Relaxed point defects in SiC (P63mc)

Each is one defect in a periodic cell, named by the atoms that it adds and removes. Nearby atoms may have rearranged, and its site needn't be the most stable one. Unless it was free, the lattice is the bulk crystal's, which may come from another functional.

V in place of one Si atom (C72Si71V, charge -1, atomic moments summing to 1.7 μB), loosely relaxed in r2SCAN:
144
Lattice="9.237 0 0 4.6185 7.9994 0 0 0 20.1366" pbc="T T T"
Si 7.695 2.66 0.002
Si 10.771 2.662 0.001
Si 9.233 5.332 0.009
Si 7.697 7.993 0.009
Si 10.768 7.992 0.01
Si 13.851 7.998 0.003
C 1.54 2.667 1.895
C 4.618 2.666 1.889
C 7.696 2.666 1.896
C 3.078 5.333 1.89
C 6.158 5.333 1.891
C 9.237 5.337 1.901
C 4.618 7.998 1.897
C 7.701 7.997 1.901
C 10.772 7.997 1.901
Si 3.082 1.78 2.516
Si 6.16 1.78 2.516
Si 9.24 1.78 2.516
Si 4.621 4.446 2.511
Si 7.701 4.446 2.516
Si 10.779 4.446 2.516
Si 6.161 7.113 2.516
Si 9.24 7.112 2.525
Si 12.318 7.112 2.516
C 3.085 1.784 4.404
C 6.165 1.784 4.405
C 9.243 1.783 4.406
C 4.625 4.45 4.401
C 7.703 4.45 4.405
C 10.783 4.45 4.404
C 6.164 7.116 4.405
C 9.243 7.116 4.411
C 12.322 7.116 4.405
Si 1.549 0.897 5.036
Si 4.627 0.898 5.035
Si 7.707 0.897 5.037
Si 3.089 3.564 5.035
Si 6.166 3.564 5.035
Si 9.246 3.564 5.036
Si 4.627 6.229 5.036
Si 7.705 6.229 5.036
Si 10.786 6.229 5.036
C 1.553 0.9 6.929
C 4.632 0.902 6.924
C 7.71 0.9 6.929
C 3.093 3.567 6.927
C 6.17 3.567 6.927
C 9.25 3.567 6.929
C 4.631 6.232 6.928
C 7.709 6.232 6.926
C 10.791 6.233 6.925
Si 9.248 7.12 7.545
Si 3.091 1.787 7.555
Si 6.167 1.787 7.556
Si 9.247 1.786 7.557
Si 4.629 4.453 7.558
Si 7.706 4.453 7.555
Si 10.788 4.454 7.555
Si 6.168 7.118 7.555
Si 12.326 7.119 7.556
C 3.088 1.784 9.437
C 6.166 1.785 9.438
C 9.245 1.784 9.441
C 7.703 4.45 9.437
C 4.627 4.451 9.443
C 10.786 4.451 9.436
C 6.164 7.115 9.438
C 9.245 7.117 9.419
C 12.325 7.116 9.438
Si 0.005 0.004 10.076
Si 3.088 0 10.06
Si 6.159 0.001 10.06
Si 1.546 2.671 10.071
Si 4.624 2.67 10.075
Si 7.702 2.671 10.075
Si 3.084 5.338 10.076
Si 6.164 5.337 10.077
Si 9.241 5.342 10.059
C 1.543 2.67 11.948
C 9.237 5.344 11.93
C 7.707 7.993 11.931
C 10.768 7.994 11.931
C 0.003 0.002 11.956
C 4.621 2.667 11.959
C 7.7 2.669 11.954
C 3.08 5.334 11.96
C 6.16 5.334 11.961
Si 1.553 0.884 12.583
Si 4.616 0.882 12.584
Si 7.682 0.881 12.581
Si 3.075 3.551 12.594
Si 6.16 3.551 12.595
Si 9.239 3.568 12.585
Si 4.617 6.224 12.595
Si 7.702 6.222 12.586
Si 10.769 6.221 12.585
C 1.628 0.831 14.428
C 7.596 0.828 14.429
C 9.233 3.659 14.43
C 4.613 0.886 14.47
C 3.08 3.554 14.478
C 6.154 3.55 14.479
C 4.614 6.221 14.479
C 7.69 6.217 14.472
C 10.773 6.216 14.47
Si 3.072 1.763 15.095
Si 6.148 1.761 15.103
V 9.221 1.765 15.108
Si 4.614 4.44 15.105
Si 7.7 4.446 15.096
Si 10.763 4.442 15.094
Si 6.163 7.109 15.099
Si 9.228 7.103 15.098
Si 12.297 7.106 15.104
C 3.067 1.765 16.998
C 6.144 1.765 17.004
C 4.608 4.434 17.002
C 7.69 4.436 17.001
C 10.762 4.434 16.998
C 6.15 7.103 17.004
C 9.225 7.1 16.998
C 12.301 7.1 17.006
C 9.223 1.765 17.139
Si 1.523 0.887 17.637
Si 4.608 0.882 17.618
Si 7.695 0.886 17.638
Si 3.066 3.545 17.615
Si 6.154 3.546 17.616
Si 9.229 3.538 17.636
Si 4.611 6.218 17.617
Si 7.689 6.213 17.62
Si 10.768 6.211 17.618
C 1.545 0.875 19.536
C 4.612 0.88 19.515
C 7.677 0.874 19.537
C 3.072 3.549 19.51
C 6.153 3.549 19.512
C 9.23 3.562 19.536
C 4.612 6.217 19.513
C 7.693 6.216 19.516
C 10.768 6.216 19.515
Si 4.615 2.662 20.131
Si 6.155 5.329 20.133
Si 12.311 5.329 20.132

V in place of one Si atom (C72Si71V, atomic moments summing to 0.9 μB), relaxed in r2SCAN:
144
Lattice="9.237 0 0 4.6185 7.9994 0 0 0 20.1366" pbc="T T T"
Si 1.537 2.663 0.002
Si 4.618 2.664 0
Si 7.697 2.664 0.002
Si 3.078 5.331 0.001
Si 6.157 5.33 0
Si 9.236 5.331 0.002
Si 4.617 7.997 0.002
Si 7.697 7.996 0.002
Si 10.775 7.996 0.002
C 0.003 0.002 1.891
C 3.083 0.002 1.89
C 6.161 0.002 1.891
C 1.541 2.667 1.891
C 4.623 2.67 1.886
C 7.701 2.668 1.891
C 3.084 5.334 1.887
C 6.161 5.334 1.886
C 9.241 5.335 1.89
Si 3.088 1.784 2.51
Si 6.163 1.783 2.513
Si 9.242 1.781 2.519
Si 4.626 4.449 2.515
Si 7.703 4.45 2.513
Si 10.786 4.45 2.511
Si 6.165 7.113 2.512
Si 9.244 7.115 2.517
Si 12.323 7.113 2.513
C 3.096 1.791 4.393
C 6.166 1.788 4.4
C 9.246 1.784 4.418
C 4.631 4.453 4.404
C 7.705 4.455 4.397
C 10.794 4.455 4.394
C 6.169 7.114 4.396
C 9.248 7.119 4.407
C 12.327 7.114 4.4
Si 1.571 0.893 5.021
Si 4.631 0.901 5.037
Si 7.696 0.891 5.028
Si 3.094 3.567 5.036
Si 6.173 3.567 5.036
Si 9.254 3.583 5.023
Si 4.633 6.234 5.036
Si 7.71 6.232 5.037
Si 10.79 6.23 5.038
C 7.62 0.848 6.912
C 1.64 0.875 6.888
C 4.631 0.902 6.931
C 3.104 3.573 6.932
C 6.177 3.569 6.932
C 9.27 3.653 6.89
C 4.636 6.238 6.932
C 7.711 6.233 6.932
C 10.79 6.231 6.932
V 9.23 1.773 7.5
Si 3.102 1.796 7.563
Si 6.149 1.795 7.569
Si 4.636 4.458 7.559
Si 7.711 4.46 7.56
Si 10.799 4.459 7.562
Si 6.177 7.118 7.56
Si 9.248 7.12 7.559
Si 12.322 7.098 7.569
C 3.085 1.787 9.45
C 10.785 4.447 9.449
C 4.627 4.451 9.449
C 7.706 4.451 9.447
C 6.166 7.116 9.447
C 9.245 7.117 9.447
C 6.158 1.787 9.454
C 9.227 1.773 9.503
C 12.322 7.109 9.453
Si 3.083 0.005 10.074
Si 6.162 0.003 10.076
Si 1.539 2.667 10.075
Si 4.619 2.672 10.082
Si 7.694 2.674 10.086
Si 3.083 5.332 10.081
Si 6.164 5.337 10.076
Si 9.243 5.336 10.074
Si 4.622 7.993 10.085
C 3.079 0 11.962
C 6.158 0 11.964
C 1.539 2.666 11.968
C 4.617 2.668 11.968
C 7.691 2.67 11.976
C 3.08 5.33 11.967
C 6.158 5.333 11.965
C 9.238 5.333 11.963
C 4.618 7.991 11.975
Si 1.536 0.884 12.591
Si 4.615 0.887 12.589
Si 7.695 0.886 12.592
Si 3.075 3.552 12.593
Si 6.152 3.554 12.595
Si 9.233 3.552 12.591
Si 4.616 6.215 12.595
Si 7.695 6.219 12.588
Si 10.774 6.219 12.589
C 1.535 0.882 14.478
C 4.614 0.883 14.477
C 7.692 0.883 14.479
C 3.073 3.549 14.48
C 6.151 3.55 14.482
C 9.232 3.55 14.479
C 4.613 6.214 14.481
C 7.692 6.216 14.476
C 10.772 6.216 14.477
Si 3.071 1.769 15.108
Si 6.15 1.77 15.109
Si 9.229 1.77 15.108
Si 4.61 4.436 15.112
Si 7.689 4.436 15.108
Si 10.768 4.436 15.109
Si 6.15 7.102 15.108
Si 9.229 7.102 15.107
Si 12.308 7.102 15.108
C 3.069 1.766 17.002
C 6.147 1.766 17.002
C 9.227 1.767 17.001
C 4.607 4.433 17.004
C 7.687 4.434 17.002
C 10.766 4.434 17.002
C 6.148 7.1 17.001
C 9.227 7.1 17
C 12.305 7.1 17.002
Si 1.532 0.88 17.625
Si 4.611 0.88 17.625
Si 7.69 0.881 17.625
Si 3.071 3.546 17.626
Si 6.151 3.547 17.625
Si 9.229 3.547 17.625
Si 4.611 6.214 17.625
Si 7.691 6.214 17.625
Si 10.769 6.214 17.625
C 1.535 0.883 19.513
C 4.615 0.883 19.513
C 7.693 0.883 19.513
C 3.074 3.55 19.513
C 6.155 3.55 19.512
C 9.233 3.55 19.513
C 4.615 6.217 19.512
C 7.694 6.216 19.512
C 10.772 6.216 19.513

Mn in place of one Si atom (C72MnSi71, charge +3, atomic moments summing to 2 μB), loosely relaxed in r2SCAN:
144
Lattice="9.237 0 0 4.6185 7.9994 0 0 0 20.1366" pbc="T T T"
Si 4.611 2.656 0.002
Si 6.155 5.329 0.007
Si 9.229 5.328 0.004
Si 12.305 5.328 0.003
Si 7.692 7.991 0.004
Si 10.763 7.989 0.002
C 1.572 2.683 1.886
C 4.622 2.67 1.89
C 7.674 2.669 1.888
C 3.084 5.334 1.891
C 6.158 5.333 1.892
C 9.233 5.333 1.894
C 4.611 7.981 1.888
C 7.697 7.993 1.893
C 10.769 7.993 1.89
Si 3.1 1.755 2.538
Si 6.151 1.753 2.536
Mn 9.251 1.789 2.517
Si 4.626 4.449 2.527
Si 7.702 4.463 2.527
Si 10.771 4.472 2.536
Si 6.176 7.107 2.527
Si 9.239 7.111 2.518
Si 12.294 7.116 2.534
C 3.09 1.782 4.412
C 6.163 1.78 4.412
C 9.245 1.784 4.427
C 4.627 4.45 4.409
C 7.702 4.452 4.406
C 10.786 4.452 4.411
C 6.166 7.112 4.406
C 9.244 7.115 4.406
C 12.321 7.115 4.411
Si 1.567 0.883 5.033
Si 4.627 0.893 5.04
Si 7.69 0.886 5.036
Si 3.091 3.563 5.04
Si 6.166 3.561 5.039
Si 9.246 3.585 5.032
Si 4.627 6.228 5.039
Si 7.707 6.229 5.037
Si 10.784 6.228 5.039
C 1.555 0.902 6.924
C 4.635 0.9 6.926
C 7.715 0.902 6.926
C 3.095 3.567 6.93
C 6.174 3.566 6.929
C 9.254 3.566 6.924
C 4.634 6.235 6.929
C 7.715 6.234 6.926
C 10.792 6.235 6.927
Si 3.101 1.792 7.553
Si 6.176 1.791 7.553
Si 9.256 1.792 7.55
Si 4.639 4.459 7.553
Si 7.716 4.46 7.55
Si 10.798 4.46 7.553
Si 6.179 7.123 7.551
Si 9.257 7.125 7.554
Si 12.334 7.124 7.553
C 3.085 1.782 9.436
C 6.166 1.782 9.436
C 9.244 1.783 9.435
C 4.626 4.449 9.437
C 7.706 4.448 9.434
C 10.782 4.449 9.436
C 6.165 7.117 9.434
C 9.244 7.115 9.435
C 12.323 7.117 9.436
Si 0.012 0.009 10.069
Si 3.092 0.008 10.068
Si 6.169 0.008 10.069
Si 1.551 2.675 10.069
Si 4.631 2.675 10.068
Si 7.709 2.675 10.069
Si 3.091 5.343 10.068
Si 6.172 5.343 10.067
Si 9.249 5.343 10.069
C 9.235 -0.001 11.953
C 4.616 2.665 11.952
C 7.696 2.664 11.953
C 10.774 2.664 11.953
C 6.156 5.331 11.95
C 9.235 5.33 11.952
C 12.314 5.331 11.952
C 7.694 7.998 11.952
C 10.775 7.998 11.953
Si 1.541 0.891 12.585
Si 4.62 0.891 12.583
Si 7.699 0.891 12.587
Si 3.08 3.557 12.584
Si 6.16 3.558 12.583
Si 9.239 3.557 12.586
Si 4.62 6.224 12.583
Si 7.7 6.224 12.583
Si 10.778 6.224 12.583
C 1.528 0.88 14.469
C 4.607 0.881 14.466
C 7.685 0.88 14.471
C 3.068 3.547 14.468
C 6.147 3.547 14.467
C 9.226 3.547 14.469
C 4.607 6.213 14.467
C 7.686 6.213 14.466
C 10.766 6.213 14.466
Si 3.074 1.774 15.106
Si 6.15 1.775 15.107
Si 9.231 1.774 15.107
Si 4.613 4.441 15.107
Si 7.691 4.441 15.106
Si 10.771 4.441 15.106
Si 6.152 7.106 15.106
Si 9.231 7.107 15.104
Si 12.31 7.105 15.107
C 3.059 1.763 16.993
C 6.14 1.764 16.994
C 9.218 1.762 16.995
C 4.602 4.431 16.998
C 7.68 4.43 16.993
C 10.758 4.428 16.993
C 6.14 7.096 16.993
C 9.219 7.096 16.992
C 12.298 7.096 16.994
Si 1.52 0.87 17.623
Si 4.597 0.872 17.626
Si 7.675 0.871 17.625
Si 3.059 3.539 17.623
Si 6.14 3.54 17.627
Si 9.216 3.541 17.623
Si 4.6 6.207 17.628
Si 7.678 6.206 17.627
Si 10.755 6.205 17.626
C 1.531 0.882 19.507
C 4.608 0.881 19.509
C 7.683 0.879 19.507
C 3.072 3.549 19.51
C 6.15 3.549 19.516
C 9.229 3.548 19.508
C 4.61 6.215 19.517
C 7.69 6.214 19.51
C 10.767 6.212 19.509
Si 9.227 0.004 20.122
Si 7.697 2.653 20.121
Si 10.766 2.658 20.116

Mn in place of one Si atom (C72MnSi71, charge +1, atomic moments summing to 2 μB), relaxed in r2SCAN:
144
Lattice="9.237 0 0 4.6185 7.9994 0 0 0 20.1366" pbc="T T T"
C 1.565 2.679 1.883
C 4.62 2.67 1.887
C 7.675 2.669 1.881
C 3.082 5.333 1.887
C 6.157 5.332 1.888
C 9.234 5.333 1.889
C 4.611 7.981 1.881
C 7.698 7.995 1.888
C 10.767 7.993 1.887
Si 3.099 1.754 2.538
Si 6.149 1.753 2.535
Mn 9.247 1.786 2.515
Si 4.624 4.449 2.525
Si 7.703 4.466 2.532
Si 10.768 4.473 2.538
Si 6.179 7.107 2.53
Si 9.236 7.109 2.522
Si 12.291 7.115 2.534
C 3.091 1.782 4.411
C 6.16 1.781 4.41
C 9.244 1.784 4.422
C 4.624 4.449 4.405
C 7.701 4.453 4.408
C 10.784 4.455 4.411
C 6.165 7.112 4.407
C 9.242 7.115 4.406
C 12.319 7.113 4.409
Si 1.571 0.882 5.043
Si 7.685 0.884 5.043
Si 3.09 3.564 5.046
Si 6.164 3.563 5.045
Si 9.245 3.59 5.043
Si 4.626 6.227 5.045
Si 4.628 0.892 5.052
Si 7.708 6.231 5.05
Si 10.782 6.232 5.052
C 1.55 0.9 6.931
C 4.631 0.899 6.935
C 7.712 0.901 6.931
C 3.092 3.566 6.931
C 6.169 3.566 6.93
C 9.249 3.564 6.931
C 4.63 6.232 6.93
C 7.71 6.233 6.934
C 10.788 6.233 6.935
Si 3.09 1.788 7.562
Si 6.166 1.788 7.562
Si 9.246 1.786 7.562
Si 4.628 4.452 7.562
Si 7.703 4.453 7.562
Si 10.789 4.453 7.562
Si 6.166 7.116 7.562
Si 9.247 7.119 7.567
Si 12.327 7.116 7.563
C 3.085 1.783 9.444
C 6.166 1.783 9.443
C 9.244 1.784 9.443
C 7.705 4.45 9.444
C 10.783 4.45 9.444
C 4.626 4.45 9.443
C 6.165 7.118 9.443
C 9.244 7.117 9.447
C 12.323 7.118 9.443
Si 0.004 0.004 10.073
Si 3.083 0.004 10.073
Si 6.162 0.004 10.073
Si 1.544 2.67 10.073
Si 4.623 2.67 10.072
Si 7.702 2.67 10.073
Si 3.084 5.337 10.072
Si 6.162 5.337 10.072
Si 9.241 5.337 10.073
C 0.001 0 11.958
C 3.079 0 11.959
C 6.159 0.001 11.958
C 1.54 2.667 11.959
C 4.619 2.666 11.958
C 7.698 2.667 11.958
C 3.079 5.333 11.957
C 6.159 5.333 11.957
C 9.238 5.333 11.958
Si 1.537 0.886 12.582
Si 4.616 0.886 12.582
Si 7.695 0.886 12.582
Si 3.077 3.553 12.582
Si 6.155 3.553 12.581
Si 9.235 3.553 12.582
Si 4.616 6.219 12.581
Si 7.695 6.219 12.582
Si 10.774 6.22 12.582
C 1.535 0.883 14.471
C 4.614 0.883 14.471
C 7.692 0.883 14.471
C 9.232 3.55 14.471
C 3.074 3.55 14.471
C 6.153 3.55 14.47
C 4.613 6.216 14.47
C 7.693 6.216 14.47
C 10.771 6.217 14.47
Si 3.072 1.77 15.096
Si 6.15 1.77 15.096
Si 9.229 1.77 15.095
Si 4.611 4.436 15.097
Si 7.689 4.437 15.096
Si 10.769 4.437 15.096
Si 6.15 7.102 15.096
Si 9.229 7.102 15.097
Si 12.308 7.102 15.096
C 3.068 1.767 16.994
C 6.145 1.767 16.994
C 9.225 1.766 16.994
C 4.608 4.433 17
C 7.686 4.434 16.994
C 10.765 4.433 16.994
C 6.147 7.099 16.994
C 9.226 7.1 16.996
C 12.304 7.098 16.994
Si 1.532 0.879 17.605
Si 4.61 0.88 17.613
Si 7.686 0.879 17.604
Si 3.069 3.546 17.609
Si 6.152 3.546 17.611
Si 9.228 3.548 17.605
Si 4.61 6.215 17.611
Si 7.689 6.214 17.613
Si 10.767 6.213 17.613
C 1.535 0.881 19.503
C 4.611 0.882 19.509
C 7.687 0.88 19.5
C 3.074 3.55 19.51
C 6.151 3.551 19.512
C 9.23 3.55 19.503
C 4.613 6.214 19.513
C 7.691 6.215 19.509
C 10.769 6.215 19.509
Si 9.23 0.006 20.106
Si 4.615 2.658 20.129
Si 7.7 2.655 20.105
Si 10.768 2.659 20.102
Si 6.157 5.331 20.134
Si 9.233 5.331 20.13
Si 12.309 5.332 20.13
Si 7.695 7.994 20.13
Si 10.769 7.993 20.129

Mn in place of one Si atom (C72MnSi71, charge -1, atomic moments summing to 3.5 μB), loosely relaxed in r2SCAN:
144
Lattice="9.237 0 0 4.6185 7.9994 0 0 0 20.1366" pbc="T T T"
Si 6.166 0 0.009
Si 7.696 2.674 0.005
Si 6.154 5.327 0.006
Si 9.235 5.328 0.005
Si 4.627 7.987 0.009
Si 7.695 7.994 0.006
C 1.612 2.713 1.821
C 6.169 0.004 1.896
C 4.618 2.668 1.884
C 7.629 2.746 1.851
C 3.079 5.331 1.886
C 6.16 5.333 1.891
C 9.234 5.34 1.89
C 4.649 7.896 1.852
C 7.702 7.992 1.891
Si 3.075 1.77 2.511
Si 6.174 1.791 2.519
Mn 9.248 1.788 2.515
Si 7.692 4.449 2.513
Si 10.77 4.447 2.51
Si 4.625 4.451 2.512
Si 6.154 7.104 2.512
Si 9.247 7.116 2.515
Si 12.34 7.116 2.516
C 3.072 1.776 4.405
C 6.16 1.78 4.412
C 4.618 4.446 4.406
C 10.77 4.443 4.405
C 7.699 4.451 4.411
C 6.162 7.112 4.41
C 9.24 7.115 4.408
C 12.317 7.114 4.411
C 9.226 1.775 4.543
Si 1.526 0.892 5.046
Si 4.621 0.899 5.032
Si 9.231 3.548 5.046
Si 3.077 3.558 5.03
Si 6.165 3.562 5.033
Si 4.624 6.23 5.032
Si 7.699 6.227 5.035
Si 10.784 6.224 5.031
Si 7.707 0.897 5.055
C 4.626 0.899 6.933
C 3.086 3.565 6.933
C 6.167 3.565 6.935
C 4.627 6.233 6.934
C 7.706 6.232 6.935
C 10.784 6.231 6.932
C 1.558 0.892 6.954
C 7.692 0.891 6.957
C 9.245 3.579 6.955
Si 9.242 1.785 7.545
Si 3.085 1.783 7.557
Si 6.161 1.784 7.559
Si 4.624 4.452 7.552
Si 7.704 4.455 7.558
Si 10.78 4.454 7.557
Si 6.166 7.118 7.558
Si 9.242 7.118 7.552
Si 12.319 7.116 7.559
C 9.241 1.784 9.445
C 4.622 4.45 9.446
C 9.242 7.117 9.446
C 3.085 1.786 9.45
C 6.159 1.786 9.451
C 7.699 4.451 9.451
C 10.784 4.451 9.45
C 6.162 7.115 9.45
C 12.32 7.114 9.451
Si 0.002 0.004 10.068
Si 3.081 0.004 10.069
Si 6.16 0.004 10.07
Si 1.54 2.67 10.068
Si 4.62 2.671 10.073
Si 7.7 2.669 10.068
Si 3.082 5.336 10.072
Si 6.158 5.337 10.071
Si 9.239 5.336 10.068
C 0 0.001 11.958
C 3.079 0.001 11.959
C 6.158 0.001 11.96
C 1.539 2.667 11.959
C 4.618 2.668 11.962
C 7.698 2.666 11.958
C 3.079 5.332 11.961
C 6.157 5.333 11.96
C 9.237 5.334 11.959
Si 1.536 0.887 12.583
Si 4.616 0.887 12.585
Si 7.695 0.887 12.583
Si 3.076 3.553 12.584
Si 6.156 3.552 12.583
Si 9.234 3.553 12.583
Si 4.616 6.221 12.582
Si 7.695 6.22 12.582
Si 10.774 6.22 12.583
C 1.536 0.884 14.468
C 4.615 0.883 14.47
C 7.694 0.884 14.469
C 3.073 3.549 14.468
C 6.155 3.548 14.466
C 9.233 3.549 14.468
C 4.614 6.218 14.466
C 7.693 6.217 14.467
C 10.772 6.217 14.469
Si 3.073 1.769 15.103
Si 6.152 1.769 15.104
Si 9.23 1.769 15.104
Si 4.613 4.437 15.094
Si 7.691 4.437 15.101
Si 10.769 4.437 15.102
Si 6.151 7.102 15.101
Si 9.23 7.102 15.105
Si 12.309 7.103 15.104
C 3.072 1.765 16.99
C 6.15 1.765 16.992
C 9.229 1.766 16.993
C 4.61 4.432 16.973
C 7.688 4.433 16.988
C 10.768 4.434 16.99
C 6.15 7.098 16.988
C 9.228 7.099 16.995
C 12.307 7.101 16.992
Si 1.536 0.877 17.623
Si 4.614 0.88 17.627
Si 7.694 0.881 17.631
Si 3.079 3.549 17.612
Si 6.148 3.549 17.615
Si 9.23 3.549 17.621
Si 4.613 6.207 17.615
Si 7.69 6.212 17.625
Si 10.772 6.214 17.626
C 1.541 0.88 19.499
C 4.617 0.88 19.51
C 7.701 0.886 19.511
C 3.085 3.554 19.483
C 6.147 3.553 19.487
C 9.235 3.554 19.497
C 4.615 6.206 19.486
C 7.694 6.214 19.508
C 10.773 6.218 19.51
Si 1.545 2.666 20.117
Si 4.619 2.666 20.131
Si 3.082 5.328 20.133

Mn in place of one Si atom (C72MnSi71, charge -3, atomic moments summing to 3.9 μB), relaxed in r2SCAN:
144
Lattice="9.237 0 0 4.6185 7.9994 0 0 0 20.1366" pbc="T T T"
Si 1.544 2.661 0.019
Si 4.614 2.663 0.005
Si 7.683 2.662 0.019
Si 3.08 5.319 0.006
Si 6.147 5.318 0.009
Si 9.232 5.316 0.013
Si 4.613 7.976 0.019
Si 7.688 7.991 0.013
Si 10.776 7.991 0.014
C 1.653 2.731 1.834
C 7.582 2.734 1.834
C 4.62 7.862 1.834
C 4.619 2.659 1.89
C 6.162 5.334 1.892
C 9.236 5.33 1.894
C 12.312 5.335 1.891
C 7.696 7.997 1.894
C 10.775 7.997 1.896
Si 3.069 1.795 2.502
Si 6.175 1.796 2.502
Mn 9.24 1.779 2.529
Si 4.623 4.448 2.505
Si 7.691 4.424 2.502
Si 10.786 4.426 2.502
Si 6.136 7.116 2.501
Si 9.238 7.112 2.51
Si 12.341 7.117 2.502
C 3.085 1.785 4.406
C 6.165 1.785 4.407
C 4.625 4.455 4.406
C 7.707 4.455 4.408
C 10.78 4.456 4.406
C 6.165 7.124 4.408
C 9.243 7.121 4.406
C 12.32 7.124 4.407
C 9.245 1.791 4.583
Si 1.535 0.911 5.046
Si 4.628 0.908 5.028
Si 7.722 0.912 5.043
Si 3.083 3.566 5.027
Si 6.172 3.566 5.027
Si 9.246 3.555 5.047
Si 4.627 6.243 5.028
Si 7.701 6.233 5.028
Si 10.79 6.233 5.028
C 4.632 0.91 6.932
C 3.092 3.577 6.933
C 6.172 3.577 6.934
C 4.631 6.245 6.934
C 7.709 6.243 6.932
C 10.79 6.244 6.932
C 1.569 0.901 6.959
C 7.695 0.902 6.957
C 9.25 3.596 6.96
Si 9.247 1.797 7.543
Si 3.091 1.794 7.561
Si 6.167 1.794 7.561
Si 4.629 4.464 7.555
Si 7.709 4.466 7.562
Si 10.785 4.467 7.561
Si 6.171 7.13 7.562
Si 9.247 7.13 7.552
Si 12.323 7.131 7.561
C 9.244 1.795 9.445
C 4.626 4.461 9.447
C 9.244 7.128 9.443
C 3.089 1.797 9.451
C 6.162 1.797 9.451
C 7.701 4.463 9.452
C 10.787 4.463 9.451
C 6.165 7.124 9.452
C 12.324 7.125 9.452
Si 3.083 0.013 10.071
Si 6.162 0.013 10.071
Si 9.242 0.014 10.071
Si 4.623 2.68 10.075
Si 7.703 2.679 10.07
Si 10.78 2.679 10.07
Si 6.161 5.345 10.076
Si 9.242 5.345 10.071
Si 12.321 5.345 10.075
C 3.079 0.004 11.959
C 6.159 0.004 11.959
C 9.237 0.004 11.959
C 4.619 2.671 11.961
C 7.698 2.669 11.958
C 10.777 2.67 11.958
C 3.08 5.336 11.961
C 6.157 5.336 11.962
C 9.238 5.337 11.959
Si 1.537 0.888 12.58
Si 4.616 0.887 12.58
Si 7.695 0.888 12.58
Si 3.076 3.553 12.58
Si 6.157 3.553 12.58
Si 9.235 3.554 12.579
Si 4.616 6.222 12.581
Si 7.696 6.221 12.579
Si 10.774 6.221 12.58
C 1.534 0.876 14.469
C 4.613 0.875 14.468
C 7.693 0.876 14.469
C 3.071 3.541 14.466
C 6.155 3.541 14.466
C 9.231 3.542 14.468
C 4.614 6.212 14.467
C 7.692 6.209 14.468
C 10.77 6.209 14.468
Si 3.071 1.76 15.098
Si 6.149 1.76 15.097
Si 9.229 1.761 15.101
Si 4.611 4.427 15.086
Si 7.69 4.428 15.098
Si 10.767 4.427 15.098
Si 6.151 7.094 15.099
Si 9.228 7.093 15.1
Si 12.307 7.094 15.098
C 3.067 1.751 16.989
C 6.146 1.75 16.988
C 9.225 1.752 16.993
C 4.606 4.418 16.966
C 7.686 4.418 16.99
C 10.764 4.419 16.989
C 6.147 7.085 16.99
C 9.225 7.084 16.994
C 12.303 7.085 16.989
Si 1.53 0.867 17.632
Si 4.609 0.868 17.627
Si 7.688 0.867 17.631
Si 3.076 3.537 17.615
Si 6.142 3.536 17.614
Si 9.228 3.533 17.631
Si 4.609 6.192 17.614
Si 7.687 6.199 17.628
Si 10.769 6.199 17.628
C 1.532 0.875 19.505
C 4.611 0.874 19.509
C 7.689 0.874 19.505
C 3.081 3.546 19.479
C 6.141 3.546 19.478
C 9.23 3.541 19.505
C 4.61 6.196 19.478
C 7.69 6.207 19.51
C 10.769 6.208 19.509
